Relaxed surfaces of GaAl3O6 (P-1)

Miller indices refer to the conventional cell with roughly a = 5.7 Å, b = 5.9 Å, c = 6.2 Å, alpha = 76.2°, beta = 76.3°, gamma = 90.0°. A slab's termination, or an adsorbate's site, needn't be the most stable one. Unless it was free, the lattice is the bulk crystal's, which may come from another functional.

A (001) slab with H2O added as an adsorbate (24 Al, 8 Ga, 2 H and 49 O atoms), relaxed in r2SCAN with the first 24 atoms held:
83
Lattice="-5.6687 5.8635 0 -5.6712 -5.8635 0 0 0 23.774" pbc="T T F"
O -7.278 -0.003 5.744
O -1.609 -0.001 5.744
O -7.243 -2.934 5.82
O -4.038 -2.935 5.841
O -9.672 -0.002 5.764
O -4.001 -0.001 5.763
O -7.243 2.929 5.82
O -4.037 2.929 5.84
Al -8.472 -1.472 6.046
Al -2.802 -1.471 6.046
Al -8.471 1.465 6.047
Al -2.801 1.468 6.047
Al -5.645 -2.934 6.643
Ga -11.315 -0.002 6.613
Ga -5.644 -0.002 6.611
Al -5.645 2.93 6.643
O -5.661 -4.358 7.69
O -5.658 -1.51 7.688
O -5.66 1.505 7.689
O -5.658 4.353 7.688
O -8.453 -1.416 7.856
O -2.783 -1.416 7.855
O -8.448 1.411 7.858
O -2.778 1.412 7.858
Ga -8.487 -2.932 8.869
Al -8.483 -0.003 8.881
Al -2.816 -0.003 8.878
Ga -8.485 2.93 8.868
Al -5.584 -4.407 9.558
Al -5.577 -1.46 9.564
O -10.064 -0.003 9.644
O -4.394 -0.003 9.638
Al -5.575 1.456 9.564
Al -5.583 4.403 9.559
O -4.424 -2.936 9.7
O -6.914 -0.015 9.743
O -1.251 -0.014 9.742
O -4.423 2.933 9.7
O -6.88 -2.922 9.778
O -6.879 2.941 9.777
O -5.787 -4.414 11.492
O -5.732 -1.45 11.536
O -5.77 1.446 11.505
O -5.745 4.408 11.525
O -8.262 -1.468 11.623
O -2.605 -1.462 11.64
O -8.232 1.46 11.562
O -2.578 1.456 11.585
Al -7.082 -2.931 11.707
Al -7.07 -0.011 11.708
Al -1.414 -0.01 11.71
Al -7.078 2.937 11.706
Al -9.844 -1.471 12.378
Al -4.176 -1.451 12.429
Ga -9.843 1.462 12.384
Ga -4.177 1.44 12.451
O -4.21 -2.893 13.411
O -9.875 -0.056 13.403
O -4.21 2.99 13.414
O -4.206 -0.063 13.497
O -6.992 -2.977 13.568
O -7.001 0.036 13.581
O -1.329 0.036 13.583
O -7.004 2.885 13.567
Al -7.011 -4.397 14.616
Ga -7.017 -1.475 14.645
Al -7.016 1.466 14.616
Ga -7.01 4.388 14.645
Al -4.187 -2.955 15.209
Al -9.856 -0.003 15.209
Al -4.186 2.934 15.222
O -5.416 -4.411 15.45
Al -4.185 0.027 15.363
O -8.621 1.453 15.429
O -5.434 1.498 15.446
O -2.933 1.5 15.425
O -8.655 -1.461 15.508
O -5.402 -1.513 15.55
O -2.966 -1.514 15.529
O -5.381 4.402 15.529
O -4.17 -0.018 17.411
H -4.939 -0.58 17.583
H -3.405 -0.586 17.578

A (001) slab with NH3 added as an adsorbate (24 Al, 8 Ga, 3 H, 1 N and 48 O atoms), relaxed in r2SCAN with the first 24 atoms held:
84
Lattice="-5.6687 5.8635 0 -5.6712 -5.8635 0 0 0 23.774" pbc="T T F"
O -7.278 -0.003 5.744
O -1.609 -0.001 5.744
O -7.243 -2.934 5.82
O -4.038 -2.935 5.841
O -9.672 -0.002 5.764
O -4.001 -0.001 5.763
O -7.243 2.929 5.82
O -4.037 2.929 5.84
Al -8.472 -1.472 6.046
Al -2.802 -1.471 6.046
Al -8.471 1.465 6.047
Al -2.801 1.468 6.047
Al -5.645 -2.934 6.643
Ga -11.315 -0.002 6.613
Ga -5.644 -0.002 6.611
Al -5.645 2.93 6.643
O -5.661 -4.358 7.69
O -5.658 -1.51 7.688
O -5.66 1.505 7.689
O -5.658 4.353 7.688
O -8.453 -1.416 7.856
O -2.783 -1.416 7.855
O -8.448 1.411 7.858
O -2.778 1.412 7.858
Ga -8.486 -2.932 8.869
Al -8.482 -0.003 8.881
Al -2.816 -0.003 8.878
Ga -8.485 2.93 8.868
Al -5.585 -4.407 9.557
Al -5.576 -1.46 9.565
O -10.064 -0.003 9.644
O -4.394 -0.003 9.636
Al -5.574 1.456 9.564
Al -5.584 4.403 9.558
O -4.425 -2.937 9.699
O -6.913 -0.016 9.742
O -1.252 -0.015 9.742
O -4.423 2.934 9.699
O -6.881 -2.921 9.779
O -6.88 2.941 9.778
O -5.789 -4.415 11.491
O -5.73 -1.448 11.54
O -5.769 1.444 11.505
O -5.748 4.409 11.524
O -8.26 -1.467 11.62
O -2.608 -1.461 11.645
O -8.231 1.46 11.56
O -2.581 1.455 11.585
Al -7.083 -2.932 11.707
Al -7.068 -0.01 11.708
Al -1.416 -0.01 11.711
Al -7.08 2.938 11.706
Al -9.844 -1.471 12.37
Al -4.177 -1.449 12.443
Ga -9.844 1.461 12.378
Ga -4.177 1.432 12.455
O -4.211 -2.899 13.41
O -9.875 -0.057 13.398
O -4.21 2.99 13.406
O -4.206 -0.061 13.516
O -6.997 -2.978 13.566
O -7.001 0.039 13.583
O -1.331 0.039 13.586
O -7.001 2.884 13.565
Al -7.013 -4.394 14.619
Ga -7.015 -1.475 14.643
Al -7.015 1.468 14.618
Ga -7.013 4.387 14.643
Al -4.188 -2.956 15.209
Al -9.856 -0.002 15.203
Al -4.188 2.941 15.204
Al -4.186 0.005 15.403
O -8.62 1.449 15.431
O -2.93 1.516 15.441
O -5.417 -4.414 15.452
O -8.655 -1.458 15.508
O -5.403 -1.527 15.543
O -2.965 -1.529 15.522
O -5.438 1.515 15.461
O -5.381 4.405 15.527
N -4.173 0.031 17.462
H -3.436 -0.586 17.787
H -5.059 -0.326 17.799
H -4.018 0.952 17.85

A (001) slab (24 Al, 8 Ga and 48 O atoms), relaxed in r2SCAN with the first 24 atoms held:
80
Lattice="-5.6687 5.8635 0 -5.6712 -5.8635 0 0 0 23.774" pbc="T T F"
O -7.278 -0.003 5.744
O -1.609 -0.001 5.744
O -7.243 -2.934 5.82
O -4.038 -2.935 5.841
O -9.672 -0.002 5.764
O -4.001 -0.001 5.763
O -7.243 2.929 5.82
O -4.037 2.929 5.84
Al -8.472 -1.472 6.046
Al -2.802 -1.471 6.046
Al -8.471 1.465 6.047
Al -2.801 1.468 6.047
Al -5.645 -2.934 6.643
Ga -11.315 -0.002 6.613
Ga -5.644 -0.002 6.611
Al -5.645 2.93 6.643
O -5.661 -4.358 7.69
O -5.658 -1.51 7.688
O -5.66 1.505 7.689
O -5.658 4.353 7.688
O -8.453 -1.416 7.856
O -2.783 -1.416 7.855
O -8.448 1.411 7.858
O -2.778 1.412 7.858
Ga -8.485 -2.933 8.87
Al -8.484 -0.003 8.88
Al -2.815 -0.003 8.88
Ga -8.484 2.93 8.869
Al -5.582 -4.407 9.56
Al -5.582 -1.461 9.56
O -10.064 -0.003 9.643
O -4.394 -0.003 9.642
Al -5.581 1.457 9.559
Al -5.581 4.403 9.561
O -4.423 -2.933 9.702
O -6.917 -0.015 9.742
O -1.247 -0.015 9.743
O -4.422 2.93 9.702
O -6.879 -2.922 9.776
O -6.878 2.941 9.775
O -5.78 -4.413 11.497
O -5.74 -1.456 11.53
O -5.779 1.451 11.497
O -5.739 4.407 11.53
O -8.263 -1.468 11.63
O -2.594 -1.468 11.63
O -8.235 1.462 11.57
O -2.565 1.462 11.57
Al -7.076 -2.928 11.713
Al -7.075 -0.01 11.712
Al -1.405 -0.01 11.712
Al -7.075 2.935 11.713
Al -9.843 -1.469 12.393
Al -4.173 -1.469 12.393
Ga -9.842 1.462 12.403
Ga -4.172 1.462 12.402
O -4.209 -2.884 13.414
O -9.875 -0.056 13.417
O -4.205 -0.056 13.417
O -4.208 2.98 13.414
O -6.998 -2.977 13.582
O -6.999 0.039 13.585
O -1.329 0.039 13.585
O -6.997 2.886 13.582
Al -7.012 -4.401 14.631
Al -7.011 1.463 14.631
Ga -7.012 -1.469 14.66
Ga -7.011 4.395 14.66
Al -4.186 -2.938 15.226
Al -9.855 0 15.226
Al -4.185 0 15.226
Al -4.185 2.926 15.226
O -8.619 1.463 15.432
O -2.949 1.463 15.432
O -5.415 -4.401 15.453
O -8.655 -1.47 15.508
O -5.379 -1.469 15.529
O -2.985 -1.47 15.508
O -5.413 1.463 15.452
O -5.378 4.394 15.528
